Relaxed crystal structures

CrRuTe3 (P-6m2), relaxed in r2SCAN+rVV10:
{"group": "P-6m2", "cell": {"a": 3.928, "c": 18.337}, "sites": [["Cr", "2g", 0, 0, 0.0908], ["Ru", "2h", "1/3", "2/3", 0.4248], ["Te", "1e", "2/3", "1/3", 0], ["Te", "1f", "2/3", "1/3", 0.5], ["Te", "2g", 0, 0, 0.3465], ["Te", "2h", "1/3", "2/3", 0.1702]]}

CrRuTe3 (C2/m), relaxed in r2SCAN+rVV10:
{"group": "C2/m", "cell": {"a": 13.268, "b": 4.036, "c": 8.701, "beta": 98.75}, "sites": [["Ru", "4i", 0.1512, 0.5, 0.3322], ["Cr", "4i", 0.1694, 0, 0.837], ["Te", "4i", 0.1289, 0.5, 0.0224], ["Te", "4i", 0.2909, 0, 0.364], ["Te", "4i", 0.0252, 0, 0.3371]]}

CrRuTe3 (P2/c), relaxed in r2SCAN+rVV10:
{"group": "P2/c", "cell": {"a": 9.731, "b": 6.984, "c": 6.752, "beta": 86.08}, "sites": [["Ru", "4g", 0.0949, 0.2523, 0.0688], ["Cr", "4g", 0.6051, 0.2438, 0.9469], ["Te", "4g", 0.1551, 0.3984, 0.4162], ["Te", "4g", 0.6625, 0.109, 0.5735], ["Te", "2e", 0, 0.9367, 0.25], ["Te", "2f", 0.5, 0.5487, 0.75]]}

CrRuTe3 (Pmn21), relaxed in r2SCAN+rVV10:
{"group": "Pmn2_1", "cell": {"a": 4.065, "b": 68.781, "c": 6.542}, "sites": [["Ru", "2a", 0, 0.7518, 0], ["Ru", "2a", 0, 0.8282, -0.0004], ["Ru", "2a", 0, 0.9046, -0.0004], ["Ru", "2a", 0, 0.9809, -0.0003], ["Ru", "2a", 0, 0.0573, -0.0003], ["Ru", "2a", 0, 0.1336, -0.0004], ["Ru", "2a", 0, 0.21, -0.0003], ["Ru", "2a", 0, 0.2862, -0.0008], ["Cr", "2a", 0, 0.33, 0.0158], ["Cr", "2a", 0, 0.3778, 0.0004], ["Cr", "2a", 0, 0.4268, 0.0064], ["Cr", "2a", 0, 0.4755, 0.0044], ["Cr", "2a", 0, 0.5245, 0.0049], ["Cr", "2a", 0, 0.5736, 0.0038], ["Cr", "2a", 0, 0.6224, 0.0101], ["Cr", "2a", 0, 0.6719, -0.0057], ["Te", "2a", 0, 0.6922, 0.3466], ["Te", "2a", 0, 0.7686, 0.3664], ["Te", "2a", 0, 0.845, 0.3654], ["Te", "2a", 0, 0.9213, 0.3655], ["Te", "2a", 0, 0.9977, 0.3655], ["Te", "2a", 0, 0.0741, 0.3655], ["Te", "2a", 0, 0.1504, 0.3654], ["Te", "2a", 0, 0.2268, 0.365], ["Te", "2a", 0, 0.3058, 0.3517], ["Te", "2a", 0, 0.7347, 0.6361], ["Te", "2a", 0, 0.8114, 0.6338], ["Te", "2a", 0, 0.8878, 0.6338], ["Te", "2a", 0, 0.9641, 0.6338], ["Te", "2a", 0, 0.0405, 0.6338], ["Te", "2a", 0, 0.1168, 0.6338], ["Te", "2a", 0, 0.1932, 0.6338], ["Te", "2a", 0, 0.2691, 0.6364], ["Te", "2a", 0, 0.3527, 0.6631], ["Te", "2a", 0, 0.402, 0.3439], ["Te", "2a", 0, 0.4511, 0.6649], ["Te", "2a", 0, 0.5, 0.3439], ["Te", "2a", 0, 0.5489, 0.6656], ["Te", "2a", 0, 0.5976, 0.345], ["Te", "2a", 0, 0.6461, 0.6702]]}

CrRuTe3 (Pmn21), relaxed in r2SCAN+rVV10:
{"group": "Pmn2_1", "cell": {"a": 4.011, "b": 71.541, "c": 6.438}, "sites": [["Ru", "2a", 0, 0.7587, 0.0007], ["Ru", "2a", 0, 0.8329, 0], ["Ru", "2a", 0, 0.9072, 0], ["Ru", "2a", 0, 0.9814, 0], ["Ru", "2a", 0, 0.0557, 0], ["Ru", "2a", 0, 0.13, 0.0001], ["Ru", "2a", 0, 0.2042, 0.0005], ["Ru", "2a", 0, 0.278, 0.0062], ["Cr", "2a", 0, 0.324, 0.106], ["Cr", "2a", 0, 0.3247, 0.6101], ["Cr", "2a", 0, 0.4245, 0.1038], ["Cr", "2a", 0, 0.4245, 0.6037], ["Cr", "2a", 0, 0.5252, 0.1042], ["Cr", "2a", 0, 0.5251, 0.6043], ["Cr", "2a", 0, 0.6256, 0.1018], ["Cr", "2a", 0, 0.626, 0.6025], ["Te", "2a", 0, 0.6945, 0.372], ["Te", "2a", 0, 0.7749, 0.3681], ["Te", "2a", 0, 0.8492, 0.3667], ["Te", "2a", 0, 0.9234, 0.3667], ["Te", "2a", 0, 0.9977, 0.3667], ["Te", "2a", 0, 0.072, 0.3667], ["Te", "2a", 0, 0.1462, 0.3668], ["Te", "2a", 0, 0.2205, 0.3661], ["Te", "2a", 0, 0.2936, 0.3728], ["Te", "2a", 0, 0.7419, 0.6344], ["Te", "2a", 0, 0.8167, 0.6335], ["Te", "2a", 0, 0.8909, 0.6334], ["Te", "2a", 0, 0.9652, 0.6333], ["Te", "2a", 0, 0.0394, 0.6333], ["Te", "2a", 0, 0.1137, 0.6334], ["Te", "2a", 0, 0.188, 0.6334], ["Te", "2a", 0, 0.2618, 0.6437], ["Te", "2a", 0, 0.3574, 0.8513], ["Te", "2a", 0, 0.3913, 0.3515], ["Te", "2a", 0, 0.4579, 0.8547], ["Te", "2a", 0, 0.4918, 0.3542], ["Te", "2a", 0, 0.5586, 0.8538], ["Te", "2a", 0, 0.5924, 0.3537], ["Te", "2a", 0, 0.6587, 0.8517]]}

CrRuTe3 (P2/m), relaxed in r2SCAN+rVV10:
{"group": "P2/m", "cell": {"a": 54.656, "b": 4.009, "c": 8.513, "beta": 90.67}, "sites": [["Ru", "1a", 0, 0, 0], ["Ru", "1f", 0, 0.5, 0.5], ["Ru", "2m", 0.0747, 0, 0.5974], ["Ru", "2n", 0.0747, 0.5, 0.0974], ["Ru", "2m", 0.1495, 0, 0.1952], ["Ru", "2n", 0.1495, 0.5, 0.6949], ["Ru", "2m", 0.2238, 0, 0.7914], ["Ru", "2n", 0.2244, 0.5, 0.2923], ["Ru", "2m", 0.2989, 0, 0.3925], ["Cr", "2n", 0.3012, 0.5, 0.8973], ["Cr", "2n", 0.349, 0.5, 0.6813], ["Cr", "2m", 0.3398, 0, 0.1575], ["Cr", "2m", 0.3979, 0, 0.9637], ["Cr", "2n", 0.4058, 0.5, 0.4738], ["Cr", "2n", 0.4499, 0.5, 0.2258], ["Cr", "2m", 0.4414, 0, 0.7096], ["Cr", "1g", 0.5, 0, 0.5], ["Cr", "1e", 0.5, 0.5, 0], ["Te", "2m", 0.0109, 0, 0.3068], ["Te", "2n", 0.031, 0.5, 0.9654], ["Te", "2n", 0.0438, 0.5, 0.6321], ["Te", "2m", 0.0638, 0, 0.2906], ["Te", "2m", 0.0857, 0, 0.9043], ["Te", "2n", 0.1057, 0.5, 0.5627], ["Te", "2n", 0.1185, 0.5, 0.2295], ["Te", "2m", 0.1385, 0, 0.8882], ["Te", "2m", 0.1604, 0, 0.5017], ["Te", "2n", 0.1805, 0.5, 0.1606], ["Te", "2n", 0.1931, 0.5, 0.8268], ["Te", "2m", 0.2133, 0, 0.4854], ["Te", "2m", 0.2346, 0, 0.0989], ["Te", "2n", 0.255, 0.5, 0.7567], ["Te", "2n", 0.2687, 0.5, 0.4249], ["Te", "2m", 0.2895, 0, 0.0902], ["Te", "2m", 0.3137, 0, 0.6919], ["Te", "2n", 0.3343, 0.5, 0.3759], ["Te", "2n", 0.3618, 0.5, 0.9891], ["Te", "2m", 0.3863, 0, 0.6537], ["Te", "2m", 0.4134, 0, 0.2627], ["Te", "2n", 0.4351, 0.5, 0.9235], ["Te", "2n", 0.4621, 0.5, 0.5349], ["Te", "2m", 0.4863, 0, 0.1964]]}

CrRuTe3 (Pm), relaxed in r2SCAN+rVV10:
{"group": "Pm", "cell": {"a": 71.211, "b": 4.01, "c": 6.549, "beta": 89.68}, "sites": [["Ru", "1a", 0, 0, 0], ["Ru", "1b", 0.0366, 0.5, 0.4976], ["Ru", "1a", 0.0738, 0, -0.0042], ["Ru", "1b", 0.1109, 0.5, 0.4936], ["Ru", "1a", 0.148, 0, -0.0087], ["Ru", "1b", 0.1851, 0.5, 0.489], ["Ru", "1a", 0.2222, 0, -0.0132], ["Ru", "1b", 0.2593, 0.5, 0.4845], ["Ru", "1a", 0.2964, 0, -0.0178], ["Ru", "1b", 0.3335, 0.5, 0.48], ["Ru", "1a", 0.3709, 0, -0.0221], ["Ru", "1b", 0.4074, 0.5, 0.4761], ["Ru", "1a", 0.6707, 0, 0.6586], ["Ru", "1b", 0.6704, 0.5, 0.1453], ["Ru", "1a", 0.6886, 0, 0.2998], ["Ru", "1b", 0.6883, 0.5, 0.7862], ["Cr", "1a", 0.446, 0, -0.0358], ["Cr", "1a", 0.4922, 0, 0.9845], ["Cr", "1b", 0.4894, 0.5, 0.4487], ["Cr", "1b", 0.5359, 0.5, 0.4692], ["Cr", "1a", 0.5795, 0, 0.9541], ["Cr", "1b", 0.5817, 0.5, 0.495], ["Cr", "1a", 0.6247, 0, -0.0177], ["Cr", "1b", 0.7342, 0.5, 0.4624], ["Cr", "1a", 0.7773, 0, 0.9494], ["Cr", "1b", 0.7795, 0.5, 0.4898], ["Cr", "1a", 0.8232, 0, -0.0248], ["Cr", "1a", 0.8693, 0, 0.9994], ["Cr", "1b", 0.8669, 0.5, 0.4613], ["Cr", "1b", 0.9127, 0.5, 0.4857], ["Cr", "1a", 0.9564, 0, 0.9726], ["Cr", "1b", 0.9594, 0.5, 0.5067], ["Te", "1a", 0.0161, 0, 0.3615], ["Te", "1b", 0.0202, 0.5, 0.8629], ["Te", "1b", 0.0529, 0.5, 0.1301], ["Te", "1a", 0.0576, 0, 0.6314], ["Te", "1a", 0.09, 0, 0.3605], ["Te", "1b", 0.0947, 0.5, 0.8603], ["Te", "1b", 0.1271, 0.5, 0.1269], ["Te", "1a", 0.1318, 0, 0.6265], ["Te", "1a", 0.1642, 0, 0.356], ["Te", "1b", 0.1689, 0.5, 0.8558], ["Te", "1b", 0.2013, 0.5, 0.1223], ["Te", "1a", 0.206, 0, 0.622], ["Te", "1a", 0.2384, 0, 0.3515], ["Te", "1b", 0.2431, 0.5, 0.8512], ["Te", "1b", 0.2755, 0.5, 0.1178], ["Te", "1a", 0.2803, 0, 0.6174], ["Te", "1a", 0.3126, 0, 0.3468], ["Te", "1b", 0.3174, 0.5, 0.8467], ["Te", "1b", 0.3498, 0.5, 0.1134], ["Te", "1a", 0.3545, 0, 0.6127], ["Te", "1a", 0.3868, 0, 0.3431], ["Te", "1b", 0.3916, 0.5, 0.841], ["Te", "1b", 0.424, 0.5, 0.1135], ["Te", "1a", 0.4288, 0, 0.6028], ["Te", "1a", 0.4674, 0, 0.3069], ["Te", "1b", 0.4696, 0.5, 0.8081], ["Te", "1a", 0.512, 0, 0.6248], ["Te", "1b", 0.5137, 0.5, 0.1278], ["Te", "1a", 0.5594, 0, 0.3128], ["Te", "1b", 0.5575, 0.5, 0.8153], ["Te", "1a", 0.6041, 0, 0.6312], ["Te", "1b", 0.6018, 0.5, 0.1382], ["Te", "1a", 0.651, 0, 0.3111], ["Te", "1b", 0.6491, 0.5, 0.8193], ["Te", "1a", 0.7099, 0, 0.6257], ["Te", "1b", 0.708, 0.5, 0.1338], ["Te", "1a", 0.7571, 0, 0.3057], ["Te", "1b", 0.755, 0.5, 0.813], ["Te", "1a", 0.8014, 0, 0.6289], ["Te", "1b", 0.7996, 0.5, 0.1312], ["Te", "1a", 0.8451, 0, 0.3197], ["Te", "1b", 0.8468, 0.5, 0.8192], ["Te", "1a", 0.8893, 0, 0.6408], ["Te", "1b", 0.8912, 0.5, 0.1401], ["Te", "1a", 0.9368, 0, 0.331], ["Te", "1b", 0.9351, 0.5, 0.8267], ["Te", "1a", 0.9815, 0, 0.6463], ["Te", "1b", 0.9783, 0.5, 0.1479]]}

CrRuTe3 (P21/m), relaxed in r2SCAN+rVV10:
{"group": "P2_1/m", "cell": {"a": 70.649, "b": 4.006, "c": 6.583, "beta": 88.04}, "sites": [["Ru", "2e", 0.0027, 0.75, 0.6719], ["Ru", "2e", 0.0104, 0.25, 0.9461], ["Ru", "2e", 0.0496, 0.25, 0.8882], ["Ru", "2e", 0.0864, 0.75, 0.3743], ["Ru", "2e", 0.1237, 0.25, 0.8607], ["Ru", "2e", 0.161, 0.75, 0.347], ["Ru", "2e", 0.1986, 0.25, 0.8332], ["Ru", "2e", 0.2355, 0.75, 0.3204], ["Cr", "2e", 0.2743, 0.25, 0.7968], ["Cr", "2e", 0.3208, 0.25, 0.8038], ["Cr", "2e", 0.3178, 0.75, 0.2687], ["Cr", "2e", 0.3647, 0.75, 0.2755], ["Cr", "2e", 0.4085, 0.25, 0.7477], ["Cr", "2e", 0.411, 0.75, 0.2861], ["Cr", "2e", 0.4549, 0.25, 0.7587], ["Cr", "2e", 0.5012, 0.25, 0.7691], ["Te", "2e", 0.0295, 0.75, 0.1021], ["Te", "2e", 0.0253, 0.25, 0.5728], ["Te", "2e", 0.0655, 0.25, 0.2474], ["Te", "2e", 0.0693, 0.75, 0.741], ["Te", "2e", 0.1025, 0.75, 0.0019], ["Te", "2e", 0.1073, 0.25, 0.5023], ["Te", "2e", 0.1399, 0.25, 0.2205], ["Te", "2e", 0.1447, 0.75, 0.7182], ["Te", "2e", 0.1773, 0.75, 0.9754], ["Te", "2e", 0.1821, 0.25, 0.4735], ["Te", "2e", 0.2146, 0.25, 0.1936], ["Te", "2e", 0.2195, 0.75, 0.6897], ["Te", "2e", 0.2521, 0.75, 0.9531], ["Te", "2e", 0.257, 0.25, 0.4415], ["Te", "2e", 0.2957, 0.25, 0.1328], ["Te", "2e", 0.298, 0.75, 0.6339], ["Te", "2e", 0.3406, 0.25, 0.4382], ["Te", "2e", 0.3424, 0.75, 0.9414], ["Te", "2e", 0.3884, 0.25, 0.1121], ["Te", "2e", 0.3864, 0.75, 0.6133], ["Te", "2e", 0.433, 0.25, 0.421], ["Te", "2e", 0.431, 0.75, 0.9217], ["Te", "2e", 0.4768, 0.25, 0.0961], ["Te", "2e", 0.4786, 0.75, 0.5952]]}

CrRuTe3 (Pm), relaxed in r2SCAN+rVV10:
{"group": "Pm", "cell": {"a": 70.337, "b": 4.018, "c": 6.567, "beta": 87.83}, "sites": [["Ru", "1a", 0, 0, 0], ["Ru", "1b", 0.037, 0.5, 0.4851], ["Ru", "1a", 0.0746, 0, 0.9702], ["Ru", "1b", 0.1121, 0.5, 0.455], ["Ru", "1a", 0.1497, 0, 0.9398], ["Ru", "1b", 0.1872, 0.5, 0.4247], ["Ru", "1a", 0.2248, 0, 0.9095], ["Ru", "1b", 0.2623, 0.5, 0.3943], ["Ru", "1a", 0.2998, 0, 0.8791], ["Ru", "1b", 0.3374, 0.5, 0.3639], ["Ru", "1a", 0.3749, 0, 0.8488], ["Ru", "1b", 0.4125, 0.5, 0.3339], ["Ru", "1a", 0.4495, 0, 0.8189], ["Ru", "1a", 0.6683, 0, 0.7444], ["Ru", "1b", 0.6754, 0.5, 0.0162], ["Ru", "1b", 0.6904, 0.5, 0.6394], ["Cr", "1a", 0.6808, 0, 0.3644], ["Cr", "1a", 0.4935, 0, 0.8301], ["Cr", "1b", 0.4906, 0.5, 0.2979], ["Cr", "1b", 0.5377, 0.5, 0.3016], ["Cr", "1a", 0.5818, 0, 0.7744], ["Cr", "1b", 0.584, 0.5, 0.308], ["Cr", "1a", 0.6279, 0, 0.7775], ["Cr", "1b", 0.7308, 0.5, 0.5619], ["Cr", "1a", 0.7751, 0, 0.0314], ["Cr", "1b", 0.7769, 0.5, 0.5646], ["Cr", "1a", 0.8213, 0, 0.0364], ["Cr", "1a", 0.8679, 0, 0.0449], ["Cr", "1b", 0.8654, 0.5, 0.5077], ["Cr", "1b", 0.9118, 0.5, 0.5161], ["Cr", "1a", 0.9559, 0, 0.988], ["Cr", "1b", 0.959, 0.5, 0.5206], ["Te", "1a", 0.0163, 0, 0.3559], ["Te", "1b", 0.0204, 0.5, 0.8559], ["Te", "1b", 0.0535, 0.5, 0.112], ["Te", "1a", 0.0582, 0, 0.6116], ["Te", "1a", 0.091, 0, 0.3292], ["Te", "1b", 0.0958, 0.5, 0.8272], ["Te", "1b", 0.1285, 0.5, 0.0827], ["Te", "1a", 0.1333, 0, 0.5808], ["Te", "1a", 0.1661, 0, 0.2988], ["Te", "1b", 0.1708, 0.5, 0.7969], ["Te", "1b", 0.2036, 0.5, 0.0524], ["Te", "1a", 0.2084, 0, 0.5505], ["Te", "1a", 0.2411, 0, 0.2685], ["Te", "1b", 0.2459, 0.5, 0.7666], ["Te", "1b", 0.2787, 0.5, 0.022], ["Te", "1a", 0.2834, 0, 0.5201], ["Te", "1a", 0.3162, 0, 0.2381], ["Te", "1b", 0.321, 0.5, 0.7362], ["Te", "1b", 0.3537, 0.5, -0.0083], ["Te", "1a", 0.3585, 0, 0.4898], ["Te", "1a", 0.3913, 0, 0.2074], ["Te", "1b", 0.396, 0.5, 0.707], ["Te", "1b", 0.4291, 0.5, 0.9631], ["Te", "1a", 0.4332, 0, 0.463], ["Te", "1a", 0.4683, 0, 0.1655], ["Te", "1b", 0.4714, 0.5, 0.6629], ["Te", "1a", 0.5134, 0, 0.4653], ["Te", "1b", 0.515, 0.5, 0.9693], ["Te", "1a", 0.5613, 0, 0.1376], ["Te", "1b", 0.5597, 0.5, 0.6391], ["Te", "1a", 0.606, 0, 0.4425], ["Te", "1b", 0.6047, 0.5, 0.9456], ["Te", "1a", 0.6522, 0, 0.1056], ["Te", "1b", 0.6512, 0.5, 0.5664], ["Te", "1a", 0.7102, 0, 0.7841], ["Te", "1b", 0.7044, 0.5, 0.2545], ["Te", "1a", 0.754, 0, 0.3921], ["Te", "1b", 0.753, 0.5, 0.8983], ["Te", "1a", 0.799, 0, 0.6996], ["Te", "1b", 0.7976, 0.5, 0.2023], ["Te", "1a", 0.8434, 0, 0.3735], ["Te", "1b", 0.8452, 0.5, 0.8724], ["Te", "1a", 0.8881, 0, 0.6795], ["Te", "1b", 0.89, 0.5, 0.1783], ["Te", "1a", 0.9362, 0, 0.353], ["Te", "1b", 0.9344, 0.5, 0.8489], ["Te", "1a", 0.9813, 0, 0.6531], ["Te", "1b", 0.978, 0.5, 0.1554]]}

CrRuTe3 (P-31c), relaxed in r2SCAN+rVV10:
{"group": "P-31c", "cell": {"a": 6.822, "c": 11.415}, "sites": [["Ru", "2b", 0, 0, 0], ["Ru", "2c", "1/3", "2/3", 0.25], ["Cr", "4f", "1/3", "2/3", 0.997], ["Te", "12i", 0.3279, 0.0028, 0.3723]]}

CrRuTe3 (Imm2), relaxed in r2SCAN+rVV10:
{"group": "Imm2", "cell": {"a": 4.028, "b": 69.456, "c": 6.57}, "sites": [["Cr", "4d", 0, 0.0237, 0], ["Cr", "4d", 0, 0.0705, 0.0076], ["Cr", "4d", 0, 0.3872, 0.9958], ["Cr", "4d", 0, 0.4753, 0.0149], ["Ru", "4d", 0, 0.1172, 0.0472], ["Ru", "4d", 0, 0.1931, 0.0348], ["Ru", "4d", 0, 0.269, 0.0352], ["Ru", "4d", 0, 0.3446, 0.0346], ["Te", "2a", 0, 0, 0.3474], ["Te", "2b", 0, 0.5, 0.3429], ["Te", "4d", 0, 0.0468, 0.6677], ["Te", "4d", 0, 0.0912, 0.3564], ["Te", "4d", 0, 0.1339, 0.6845], ["Te", "4d", 0, 0.1762, 0.3986], ["Te", "4d", 0, 0.2097, 0.6686], ["Te", "4d", 0, 0.2524, 0.4008], ["Te", "4d", 0, 0.2855, 0.67], ["Te", "4d", 0, 0.3278, 0.3977], ["Te", "4d", 0, 0.3622, 0.6709], ["Te", "4d", 0, 0.4052, 0.3643], ["Te", "4d", 0, 0.4537, 0.6681]]}
